Relaxed structures from a DFT study of an adlayer of EtCp on Rh(211)

They can include metastable forms and reference structures, such as a clean host or a free molecule. Learned potentials proposed many of the starting structures, and made any amorphous part.

A slab (C56H72Rh120), relaxed in rev-vdW-DF2 with the first 60 atoms held:
248
Lattice="13.4753 0 0 -2.6951 13.2031 0 0 0 30" pbc="T T F"
Rh 6.738 0 6
Rh -0.27 1.32 6
Rh 6.199 2.641 6
Rh -0.808 3.961 6
Rh 5.66 5.281 6
Rh -1.347 6.601 6
Rh 5.121 7.922 6
Rh -1.887 9.242 6
Rh 4.582 10.562 6
Rh -2.426 11.883 6
Rh 2.156 0.44 6.778
Rh 8.624 1.76 6.778
Rh 1.617 3.081 6.778
Rh 8.085 4.401 6.778
Rh 1.078 5.721 6.778
Rh 7.546 7.042 6.778
Rh 0.539 8.362 6.778
Rh 7.007 9.682 6.778
Rh 0 11.002 6.778
Rh 6.468 12.323 6.778
Rh 11.05 0.88 7.556
Rh 4.043 2.2 7.556
Rh 10.511 3.521 7.556
Rh 3.504 4.841 7.556
Rh 9.972 6.161 7.556
Rh 2.965 7.482 7.556
Rh 9.433 8.802 7.556
Rh 2.426 10.122 7.556
Rh 8.894 11.443 7.556
Rh 1.887 12.763 7.556
Rh 0 0 8.334
Rh 6.468 1.32 8.334
Rh -0.539 2.641 8.334
Rh 5.929 3.961 8.334
Rh -1.078 5.281 8.334
Rh 5.39 6.601 8.334
Rh -1.617 7.922 8.334
Rh 4.851 9.242 8.334
Rh -2.156 10.562 8.334
Rh 4.312 11.883 8.334
Rh 8.894 0.44 9.112
Rh 1.887 1.76 9.112
Rh 8.355 3.081 9.112
Rh 1.347 4.401 9.112
Rh 7.816 5.721 9.112
Rh 0.808 7.042 9.112
Rh 7.277 8.362 9.112
Rh 0.27 9.682 9.112
Rh 6.738 11.002 9.112
Rh -0.269 12.323 9.112
Rh 4.312 0.88 9.89
Rh 10.78 2.2 9.89
Rh 3.773 3.521 9.89
Rh 10.241 4.841 9.89
Rh 3.234 6.161 9.89
Rh 9.702 7.482 9.89
Rh 2.695 8.802 9.89
Rh 9.163 10.122 9.89
Rh 2.156 11.443 9.89
Rh 8.624 12.763 9.89
Rh 6.202 2.642 10.631
Rh 5.665 5.286 10.625
Rh 12.116 6.595 10.636
Rh 5.115 7.924 10.649
Rh -1.886 9.243 10.629
Rh -2.424 11.888 10.626
Rh 4.031 13.197 10.638
Rh 13.191 1.321 10.658
Rh 12.651 3.956 10.658
Rh 4.576 10.558 10.651
Rh 2.123 0.451 11.438
Rh 8.612 1.755 11.437
Rh 1.595 3.079 11.411
Rh 8.063 4.377 11.432
Rh 1.049 5.721 11.447
Rh 7.516 7.052 11.438
Rh 0.525 8.36 11.423
Rh 6.992 9.684 11.408
Rh -0.018 10.983 11.425
Rh 6.442 12.325 11.441
Rh 11.042 0.859 12.235
Rh 4.027 2.205 12.173
Rh 10.476 3.533 12.235
Rh 3.498 4.858 12.178
Rh 9.97 6.138 12.185
Rh 2.966 7.465 12.203
Rh 9.425 8.79 12.181
Rh 2.411 10.12 12.212
Rh 8.894 11.464 12.189
Rh 1.892 12.747 12.169
Rh 6.447 1.316 12.973
Rh 12.922 2.633 13.033
Rh 5.912 3.966 12.981
Rh 12.356 5.284 12.966
Rh 5.391 6.58 12.989
Rh 11.839 7.933 12.953
Rh 4.854 9.232 13.043
Rh 11.306 10.573 12.974
Rh 4.277 11.9 12.975
Rh 10.781 13.178 12.993
Rh 7.789 5.707 13.691
Rh -0.282 12.31 13.691
Rh 8.883 0.455 13.776
Rh 1.338 4.404 13.793
Rh 0.784 7.028 13.786
Rh 0.199 9.694 13.823
Rh 6.741 11.031 13.764
Rh 1.856 1.732 13.886
Rh 8.232 3.07 13.88
Rh 7.252 8.341 13.861
Rh 4.257 0.842 14.368
Rh 3.803 3.505 14.381
Rh 9.656 7.462 14.389
Rh 9.185 10.107 14.387
Rh 3.348 6.127 14.509
Rh 2.651 8.767 14.509
Rh 2.118 11.472 14.514
Rh 10.711 2.191 14.569
Rh 10.189 4.925 14.565
Rh 8.759 12.72 14.573
C 12.907 2.689 15.127
C 4.872 9.279 15.152
C -0.03 4.038 15.393
C 5.361 10.653 15.37
C 0.501 1.745 15.51
H -1.308 6.857 15.534
C -0.442 7.508 15.533
H 4.678 11.476 15.518
H -0.699 4.868 15.584
C 5.991 8.394 15.561
C -0.582 8.967 15.679
H 0.239 0.741 15.817
C 8.436 0.862 15.83
C 7.556 2.055 15.786
H 11.998 2.48 15.805
H 3.939 9.055 15.786
H 10.763 9.139 15.799
H 5.545 1.27 15.901
C 1.296 3.897 15.898
H 5.799 7.392 15.936
C 6.689 10.603 15.874
C 8.363 3.214 16.014
H 6.314 5.161 16.005
C 0.865 7.133 15.959
C 7.079 9.198 16.048
C 1.602 2.472 16.064
H 5.695 3.028 16.127
C 0.711 9.461 16.081
H -1.811 10.636 16.087
H 3.491 12.671 16.216
C 9.739 1.358 16.303
H 3.842 4.245 16.252
H 10.323 7.029 16.291
C 1.619 8.345 16.295
C -1.804 9.564 16.3
H 5.359 13.133 16.259
C 6.177 2.068 16.36
C 9.707 2.785 16.396
H 7.926 4.127 16.394
C 4.1 5.344 16.391
H 1.096 6.167 16.381
H 9.413 11.047 16.354
H 7.146 11.406 16.432
H 1.799 4.618 16.524
H 3.651 0.17 16.588
C 10.288 5.953 16.624
H 0.814 10.421 16.577
C 2.724 11.988 16.59
C 5.538 5.442 16.718
C 9.447 12.088 16.74
H -1.767 12.355 16.696
H 10.434 0.746 16.871
H 10.355 3.364 17.055
H 8.204 7.734 17.133
H 2.345 8.35 17.112
C 1.488 12.57 17.092
H 8.104 5.851 17.154
C 7.94 8.792 17.213
H 8.885 9.351 17.235
C 10.771 12.495 17.234
C 2.34 2.035 17.306
H 3.417 2.254 17.252
H -0.99 5.74 17.274
H 2.228 0.952 17.413
C 11.436 5.577 17.486
C 9.124 5.658 17.465
C 3.433 5.848 17.62
H 4.029 10.413 17.599
C 3.105 10.994 17.592
H 2.364 5.891 17.803
C -1.867 9.308 17.812
C 6.231 1.859 17.882
H 7.489 12.188 17.942
C 8.556 12.384 17.878
C 5.684 5.943 17.979
H 11.539 8.232 18.039
H 6.681 0.889 18.143
H 5.222 1.885 18.319
H 6.828 2.658 18.348
H -0.964 9.707 18.302
H 10.743 9.819 18.26
C 1.12 11.935 18.254
H 6.617 6.151 18.5
H 6.208 8.545 18.525
C 7.191 9.04 18.534
C 10.652 13.038 18.483
H 0.659 2.611 18.588
C 1.755 2.712 18.559
H 2.011 3.778 18.601
C 9.512 5.082 18.649
C 4.374 6.197 18.551
C 2.146 10.961 18.581
C 10.964 5.043 18.653
H 7.037 10.114 18.711
H 0.209 12.107 18.829
C 9.261 12.992 18.887
H 0.682 0.226 19.099
H 7.624 4.431 19.425
H 7.774 8.642 19.38
H 9.41 0.848 19.48
H 2.168 2.238 19.464
H 11.578 4.657 19.47
H 2.985 9.392 19.746
C 8.656 4.585 19.775
H 1.999 7.071 19.803
C 2.151 10.108 19.81
C 4.148 6.695 19.947
H 1.222 9.508 19.85
H 4.456 7.756 20.015
H 9.024 3.595 20.102
C 11.416 0.342 20.172
C 9.894 0.288 20.296
H 11.756 1.391 20.272
H 6.829 12.455 20.256
H 2.42 5.48 20.477
C 2.714 6.54 20.451
H 4.839 6.159 20.624
H 8.232 6.517 20.697
C 8.649 5.539 20.98
H 9.184 13.013 21.023
C 2.271 10.925 21.104
H 3.207 11.504 21.109
H 9.561 0.724 21.249
H 1.439 11.637 21.201
H 9.669 5.711 21.354
H 2.606 6.949 21.465
H 8.046 5.133 21.805
H 2.264 10.271 21.988

A slab (C56H72Rh120), relaxed in rev-vdW-DF2 with the first 60 atoms held:
248
Lattice="13.4753 0 0 -2.6951 13.2031 0 0 0 30" pbc="T T F"
Rh 6.738 0 6
Rh -0.27 1.32 6
Rh 6.199 2.641 6
Rh -0.808 3.961 6
Rh 5.66 5.281 6
Rh -1.347 6.601 6
Rh 5.121 7.922 6
Rh -1.887 9.242 6
Rh 4.582 10.562 6
Rh -2.426 11.883 6
Rh 2.156 0.44 6.778
Rh 8.624 1.76 6.778
Rh 1.617 3.081 6.778
Rh 8.085 4.401 6.778
Rh 1.078 5.721 6.778
Rh 7.546 7.042 6.778
Rh 0.539 8.362 6.778
Rh 7.007 9.682 6.778
Rh 0 11.002 6.778
Rh 6.468 12.323 6.778
Rh 11.05 0.88 7.556
Rh 4.043 2.2 7.556
Rh 10.511 3.521 7.556
Rh 3.504 4.841 7.556
Rh 9.972 6.161 7.556
Rh 2.965 7.482 7.556
Rh 9.433 8.802 7.556
Rh 2.426 10.122 7.556
Rh 8.894 11.443 7.556
Rh 1.887 12.763 7.556
Rh 0 0 8.334
Rh 6.468 1.32 8.334
Rh -0.539 2.641 8.334
Rh 5.929 3.961 8.334
Rh -1.078 5.281 8.334
Rh 5.39 6.601 8.334
Rh -1.617 7.922 8.334
Rh 4.851 9.242 8.334
Rh -2.156 10.562 8.334
Rh 4.312 11.883 8.334
Rh 8.894 0.44 9.112
Rh 1.887 1.76 9.112
Rh 8.355 3.081 9.112
Rh 1.347 4.401 9.112
Rh 7.816 5.721 9.112
Rh 0.808 7.042 9.112
Rh 7.277 8.362 9.112
Rh 0.27 9.682 9.112
Rh 6.738 11.002 9.112
Rh -0.269 12.323 9.112
Rh 4.312 0.88 9.89
Rh 10.78 2.2 9.89
Rh 3.773 3.521 9.89
Rh 10.241 4.841 9.89
Rh 3.234 6.161 9.89
Rh 9.702 7.482 9.89
Rh 2.695 8.802 9.89
Rh 9.163 10.122 9.89
Rh 2.156 11.443 9.89
Rh 8.624 12.763 9.89
Rh 6.199 2.64 10.633
Rh 5.663 5.286 10.627
Rh 12.116 6.594 10.638
Rh -1.886 9.241 10.631
Rh -2.425 11.888 10.629
Rh 4.034 13.197 10.635
Rh 13.195 1.321 10.656
Rh 12.654 3.953 10.659
Rh 5.109 7.923 10.655
Rh 4.569 10.555 10.656
Rh 2.125 0.452 11.44
Rh 8.613 1.757 11.426
Rh 1.602 3.074 11.409
Rh 8.065 4.388 11.413
Rh 1.051 5.721 11.441
Rh 7.517 7.051 11.435
Rh 0.526 8.357 11.425
Rh 6.989 9.68 11.411
Rh -0.024 10.991 11.41
Rh 6.441 12.322 11.446
Rh 11.046 0.866 12.224
Rh 4.033 2.185 12.201
Rh 10.487 3.523 12.23
Rh 3.508 4.856 12.186
Rh 9.976 6.138 12.191
Rh 2.962 7.463 12.224
Rh 9.425 8.793 12.188
Rh 2.398 10.12 12.215
Rh 8.889 11.463 12.186
Rh 1.89 12.741 12.182
Rh 6.458 1.327 12.957
Rh 12.916 2.625 13.047
Rh 5.926 3.963 12.984
Rh 12.36 5.284 12.963
Rh 5.39 6.572 12.992
Rh 11.845 7.926 12.963
Rh 4.825 9.235 13.045
Rh 11.314 10.566 12.981
Rh 4.273 11.884 12.959
Rh 10.774 13.177 12.999
Rh 7.795 5.7 13.694
Rh -0.302 12.3 13.687
Rh 8.881 0.413 13.805
Rh 8.29 3.084 13.778
Rh 1.358 4.392 13.755
Rh 0.799 7.014 13.803
Rh 0.196 9.686 13.776
Rh 6.729 11 13.789
Rh 1.857 1.721 13.901
Rh 7.246 8.337 13.859
Rh 4.303 0.865 14.406
Rh 3.824 3.495 14.393
Rh 9.673 7.466 14.394
Rh 9.219 10.104 14.382
Rh 3.338 6.112 14.538
Rh 2.076 11.495 14.508
Rh 8.703 12.716 14.538
Rh 10.694 2.187 14.598
Rh 10.153 4.899 14.558
Rh 2.603 8.791 14.583
C 12.909 2.701 15.144
C 4.812 9.294 15.146
C -0.002 4.044 15.36
C 5.382 10.624 15.412
C 0.501 1.752 15.536
H -0.659 4.889 15.522
C 5.875 8.328 15.489
H 6.79 0.472 15.555
C 7.763 0.955 15.565
H -1.292 7.093 15.571
C -0.316 7.573 15.565
H 4.731 11.466 15.622
C 7.878 2.41 15.76
H 11.979 2.574 15.82
C 1.331 3.894 15.845
H 5.608 7.324 15.776
C -0.201 9.027 15.766
H 3.887 9.14 15.819
H 0.233 0.763 15.877
H 5.828 3.033 15.88
H 11.213 9.586 15.945
C 6.715 10.449 15.887
C 8.97 0.331 15.995
C 1.632 2.476 16.041
C 0.891 6.949 15.991
C 7.025 9.022 15.987
H -1.969 12.127 16.048
H 4.766 0.578 16.204
H 6.239 5.625 16.162
C 1.18 9.244 16.244
C 9.251 2.626 16.256
H 4.001 4.281 16.274
H 10.252 6.931 16.291
H 9.266 10.859 16.285
C 9.907 1.372 16.418
H 1.878 4.614 16.428
H 0.92 5.955 16.404
C 1.831 7.987 16.412
H 6.309 12.537 16.401
C 1.961 12.638 16.368
C 6.748 3.062 16.501
C 4.043 5.381 16.527
C -1.327 9.65 16.541
H 7.252 11.146 16.505
C 9.346 11.963 16.517
H 7.006 4.107 16.644
C 10.208 5.834 16.572
H -0.264 12.525 16.624
H -1.101 10.701 16.679
H 9.516 3.51 16.823
H 1.465 10.132 16.795
C 10.747 12.269 16.812
C 5.426 5.736 16.877
H 8.994 8.867 16.875
H 7.992 7.438 17.007
H 10.713 1.18 17.127
H 8.019 5.654 17.148
H 2.639 7.79 17.118
C 7.959 8.527 17.056
C 0.704 12.319 17.06
H -1.065 5.617 17.177
H 4.071 12.339 17.203
H 2.631 1.062 17.333
C 2.417 2.131 17.281
H 3.394 2.642 17.292
C 3.005 12.182 17.316
C 11.367 5.437 17.407
C 9.055 5.524 17.437
H 6.039 1.427 17.799
C 3.297 5.682 17.776
C 8.653 12.289 17.793
C 6.476 2.432 17.875
H 2.234 5.544 17.95
H 11.594 7.978 17.873
C -1.538 9.021 17.926
H 7.591 12.192 18.002
C -2.596 12.723 18.09
C 5.487 6.207 18.154
C 0.971 11.719 18.26
H 5.777 3.068 18.443
C 2.41 11.619 18.419
H 0.601 2.127 18.502
H 7.406 2.346 18.459
C 1.619 2.543 18.533
H -0.602 9.034 18.509
C 7.544 8.966 18.468
H 11.185 9.603 18.483
H 1.538 3.635 18.625
C 10.923 4.913 18.588
C 9.472 4.976 18.623
H 7.727 10.037 18.628
H 5.017 10.618 18.64
H -1.673 13.026 18.583
C 4.148 6.189 18.72
H 6.377 6.549 18.681
H 6.479 8.763 18.652
C 9.562 12.754 18.705
H 0.235 11.331 18.965
H 8.137 8.412 19.214
H 2.119 2.167 19.44
H 11.556 4.539 19.395
H 7.568 4.552 19.494
H 2.793 9.914 19.64
C 3.092 10.98 19.59
C 4.613 11.084 19.552
H 4.937 12.137 19.562
H 1.737 7.261 19.722
H 9.926 0.683 19.821
C 8.63 4.549 19.785
C 11.992 0.041 20.097
H 8.878 3.507 20.063
C 3.807 6.676 20.096
H 12.41 1.061 20.198
H 4.194 7.708 20.21
H 1.918 5.623 20.389
C 2.317 6.649 20.431
H 5.072 10.581 20.416
C 10.52 0.049 20.5
H 2.705 11.429 20.523
H 7.398 12.238 20.469
H 4.369 6.081 20.84
H 8.541 6.487 20.784
H 9.877 12.629 20.811
C 8.83 5.449 21.013
H 9.882 5.462 21.333
H 2.132 7.039 21.442
H 10.391 0.436 21.52
H 8.22 5.103 21.861

A slab (Rh120), relaxed in rev-vdW-DF2 with the first 60 atoms held:
120
Lattice="13.4753 0 0 -2.6951 13.2031 0 0 0 30" pbc="T T F"
Rh 6.738 0 6
Rh -0.27 1.32 6
Rh 6.199 2.641 6
Rh -0.808 3.961 6
Rh 5.66 5.281 6
Rh -1.347 6.601 6
Rh 5.121 7.922 6
Rh -1.887 9.242 6
Rh 4.582 10.562 6
Rh -2.426 11.883 6
Rh 2.156 0.44 6.778
Rh 8.624 1.76 6.778
Rh 1.617 3.081 6.778
Rh 8.085 4.401 6.778
Rh 1.078 5.721 6.778
Rh 7.546 7.042 6.778
Rh 0.539 8.362 6.778
Rh 7.007 9.682 6.778
Rh 0 11.002 6.778
Rh 6.468 12.323 6.778
Rh 11.05 0.88 7.556
Rh 4.043 2.2 7.556
Rh 10.511 3.521 7.556
Rh 3.504 4.841 7.556
Rh 9.972 6.161 7.556
Rh 2.965 7.482 7.556
Rh 9.433 8.802 7.556
Rh 2.426 10.122 7.556
Rh 8.894 11.443 7.556
Rh 1.887 12.763 7.556
Rh 0 0 8.334
Rh 6.468 1.32 8.334
Rh -0.539 2.641 8.334
Rh 5.929 3.961 8.334
Rh -1.078 5.281 8.334
Rh 5.39 6.601 8.334
Rh -1.617 7.922 8.334
Rh 4.851 9.242 8.334
Rh -2.156 10.562 8.334
Rh 4.312 11.883 8.334
Rh 8.894 0.44 9.112
Rh 1.887 1.76 9.112
Rh 8.355 3.081 9.112
Rh 1.347 4.401 9.112
Rh 7.816 5.721 9.112
Rh 0.808 7.042 9.112
Rh 7.277 8.362 9.112
Rh 0.27 9.682 9.112
Rh 6.738 11.002 9.112
Rh -0.269 12.323 9.112
Rh 4.312 0.88 9.89
Rh 10.78 2.2 9.89
Rh 3.773 3.521 9.89
Rh 10.241 4.841 9.89
Rh 3.234 6.161 9.89
Rh 9.702 7.482 9.89
Rh 2.695 8.802 9.89
Rh 9.163 10.122 9.89
Rh 2.156 11.443 9.89
Rh 8.624 12.763 9.89
Rh 13.185 1.316 10.655
Rh 6.178 2.636 10.654
Rh 12.646 3.957 10.655
Rh 5.639 5.277 10.655
Rh 12.107 6.598 10.655
Rh 5.1 7.918 10.654
Rh 11.568 9.238 10.654
Rh 4.561 10.558 10.654
Rh 11.029 11.879 10.654
Rh 4.022 13.199 10.655
Rh 2.122 0.433 11.392
Rh 8.59 1.753 11.393
Rh 1.584 3.074 11.392
Rh 8.051 4.394 11.393
Rh 1.045 5.714 11.392
Rh 7.512 7.035 11.391
Rh 0.505 8.355 11.392
Rh 6.974 9.675 11.391
Rh -0.034 10.995 11.392
Rh 6.435 12.316 11.391
Rh 11.046 0.881 12.178
Rh 4.039 2.201 12.177
Rh 10.508 3.521 12.179
Rh 3.499 4.841 12.177
Rh 9.968 6.161 12.178
Rh 2.96 7.482 12.176
Rh 9.429 8.802 12.176
Rh 2.421 10.122 12.177
Rh 8.89 11.443 12.176
Rh 1.882 12.763 12.177
Rh -0.001 0.003 13.037
Rh 6.467 1.324 13.037
Rh -0.539 2.644 13.038
Rh 5.928 3.964 13.037
Rh -1.078 5.284 13.037
Rh 5.389 6.605 13.038
Rh -1.618 7.925 13.037
Rh 4.85 9.245 13.038
Rh -2.157 10.566 13.038
Rh 4.311 11.886 13.038
Rh 8.881 0.438 13.692
Rh 1.875 1.759 13.692
Rh 8.343 3.08 13.693
Rh 1.336 4.4 13.692
Rh 7.803 5.721 13.692
Rh 0.796 7.041 13.692
Rh 7.263 8.361 13.691
Rh 0.257 9.681 13.692
Rh 6.724 11.001 13.691
Rh -0.282 12.321 13.692
Rh 4.254 0.868 14.413
Rh 10.721 2.188 14.415
Rh 3.715 3.509 14.413
Rh 10.181 4.83 14.414
Rh 3.176 6.151 14.413
Rh 9.644 7.472 14.412
Rh 2.637 8.791 14.413
Rh 9.104 10.111 14.412
Rh 2.098 11.431 14.413
Rh 8.565 12.751 14.412
